Relaxed surfaces of Ti4In2B2C (R-3m)

Miller indices refer to the conventional cell with roughly a = 3.1 Å, c = 45.0 Å. A slab's termination, or an adsorbate's site, needn't be the most stable one. Unless it was free, the lattice is the bulk crystal's, which may come from another functional.

A (0001) slab (2 B, 1 C, 2 In and 4 Ti atoms), relaxed in r2SCAN with the first 3 atoms held:
9
Lattice="3.0984 0 0 -1.5492 2.6833 0 0 0 27.2618" pbc="T T F"
In 0 1.789 12.804
Ti 0 0 15.239
C 1.549 0.894 16.358
Ti 0 0 7.373
B 1.549 0.894 8.889
B 0 1.789 8.875
Ti 0 0 10.398
Ti 0 1.789 17.485
In 0 0 19.929

A (0 1 -1 11) slab (10 B, 5 C, 10 In and 20 Ti atoms), relaxed in r2SCAN:
45
Lattice="3.0984 0 0 1.5492 17.9133 0 0 0 24.5837" pbc="T T F"
In 3.098 9.522 7.231
B 1.549 4.823 7.63
Ti 3.098 6.423 7.592
C 3.098 13.506 7.695
Ti 1.549 14.868 7.726
Ti 1.549 12.072 7.926
In 3.098 17.463 8
B 3.098 4.293 8.223
Ti 1.549 2.548 8.258
In 1.549 8.085 9.555
B 3.098 3.361 9.765
Ti 1.549 5.105 9.871
Ti 3.098 13.458 9.875
C 1.549 12.022 10.03
Ti 3.098 10.605 10.171
Ti 3.098 1.101 10.289
In 1.549 16.034 10.394
B 1.549 2.868 10.497
B 1.549 1.828 11.93
In 3.098 6.595 11.915
Ti 3.098 3.595 12.089
Ti 1.549 11.971 12.145
C 3.098 10.544 12.292
Ti 1.549 9.118 12.439
Ti 3.098 17.494 12.495
B 3.098 1.347 12.654
In 3.098 14.494 12.669
B 3.098 0.307 14.087
In 1.549 5.055 14.19
Ti 1.549 2.075 14.295
Ti 3.098 10.484 14.413
C 1.549 9.067 14.554
Ti 3.098 7.631 14.709
Ti 1.549 15.984 14.712
B 3.098 17.728 14.819
In 1.549 13.004 15.029
Ti 3.098 0.627 16.326
B 3.098 16.796 16.361
In 3.098 3.626 16.583
Ti 1.549 9.017 16.658
Ti 1.549 6.221 16.858
C 3.098 7.583 16.889
Ti 3.098 14.665 16.991
B 1.549 16.266 16.954
In 3.098 11.567 17.353

A (01-18) slab (10 B, 5 C, 10 In and 20 Ti atoms), relaxed in r2SCAN with the first 16 atoms held:
45
Lattice="3.0984 0 0 0 16.5918 0 0 0 26.4723" pbc="T T F"
B 0 2.907 11.715
Ti 1.549 1.136 11.859
Ti 0 12.201 12.192
In 1.549 14.784 12.435
C 1.549 10.806 12.516
In 1.549 6.828 12.597
Ti 0 9.41 12.841
Ti 1.549 3.884 13.173
B 0 2.113 13.318
B 1.549 1.75 14.136
Ti 0 16.57 14.28
Ti 1.549 11.044 14.613
C 0 9.648 14.937
In 0 13.627 14.856
In 0 5.67 15.018
Ti 1.549 8.253 15.262
Ti 0 14.467 7.455
In 1.549 0.467 7.567
In 1.549 9.118 7.623
C 1.549 13.114 7.583
Ti 0 11.725 8.002
Ti 1.549 6.095 8.387
B 0 4.55 8.65
B 1.549 4.076 9.303
Ti 0 2.315 9.426
Ti 1.549 13.374 9.748
In 0 15.948 10.019
In 0 8.003 10.107
C 0 11.967 10.091
Ti 1.549 10.584 10.41
Ti 0 5.059 10.83
B 1.549 3.273 10.907
Ti 0 2.737 15.623
B 1.549 0.966 15.706
B 0 0.598 16.505
Ti 1.549 15.429 16.637
Ti 0 9.864 17.016
C 1.549 8.479 17.432
In 1.549 12.396 17.454
In 1.549 4.574 17.627
Ti 0 7.129 17.568
Ti 1.549 1.614 17.861
B 0 16.51 18.177
B 1.549 16.024 18.822
Ti 0 14.456 18.942
